Relaxed surfaces of NiPdSi2 (Pmc21)

Miller indices refer to the conventional cell with roughly a = 3.4 Å, b = 5.9 Å, c = 5.4 Å. A slab's termination, or an adsorbate's site, needn't be the most stable one. Unless it was free, the lattice is the bulk crystal's, which may come from another functional.

A (110) slab with H2O added as an adsorbate (H2Ni6OPd6Si12), relaxed in r2SCAN with the first 14 atoms held:
27
Lattice="5.3755 0 0 0 6.7819 0 0 0 22.1588" pbc="T T F"
Si 4.423 3.035 6.115
Si 3.569 6.665 6.154
Pd 2.665 4.492 6.824
Ni 5.32 1.13 6.965
Pd 5.304 5.215 7.103
Ni 2.755 1.767 7.165
Si 0.955 3.057 7.719
Si 1.68 6.657 7.854
Si 4.344 1.612 8.908
Si 3.612 5.215 8.937
Pd 2.618 3.066 9.703
Ni 5.359 6.5 9.701
Ni 2.671 0.282 9.958
Pd 5.306 3.716 9.956
Si 0.934 1.586 10.691
Si 1.675 5.156 10.756
Si 4.339 0.117 11.81
Si 3.597 3.686 11.967
Ni 0.04 4.984 12.416
Pd 2.618 1.552 12.665
Ni 2.639 5.623 12.728
Pd 5.363 2.271 12.807
Si 0.892 0.061 13.412
Si 1.688 3.775 13.618
H 4.515 0.4 15.005
H 5.024 5.722 15.141
O 5.328 6.652 15.146

A (110) slab with NH3 added as an adsorbate (H3NNi6Pd6Si12), relaxed in r2SCAN with the first 14 atoms held:
28
Lattice="5.3755 0 0 0 6.7819 0 0 0 22.1588" pbc="T T F"
Si 4.423 3.035 6.115
Si 3.569 6.665 6.154
Pd 2.665 4.492 6.824
Ni 5.32 1.13 6.965
Pd 5.304 5.215 7.103
Ni 2.755 1.767 7.165
Si 0.955 3.057 7.719
Si 1.68 6.657 7.854
Si 4.344 1.612 8.908
Si 3.612 5.215 8.937
Pd 2.618 3.066 9.703
Ni 5.359 6.5 9.701
Ni 2.671 0.282 9.958
Pd 5.306 3.716 9.956
Si 0.937 1.588 10.69
Si 1.675 5.158 10.753
Si 4.332 0.127 11.817
Si 3.584 3.698 11.976
Ni 0.037 4.995 12.395
Pd 2.609 1.565 12.66
Ni 2.634 5.631 12.724
Pd 5.357 2.287 12.783
Si 0.885 0.063 13.411
Si 1.672 3.79 13.642
H 4.422 6.709 14.995
N 0.057 6.718 15.171
H 0.322 5.836 15.609
H 0.284 0.723 15.773
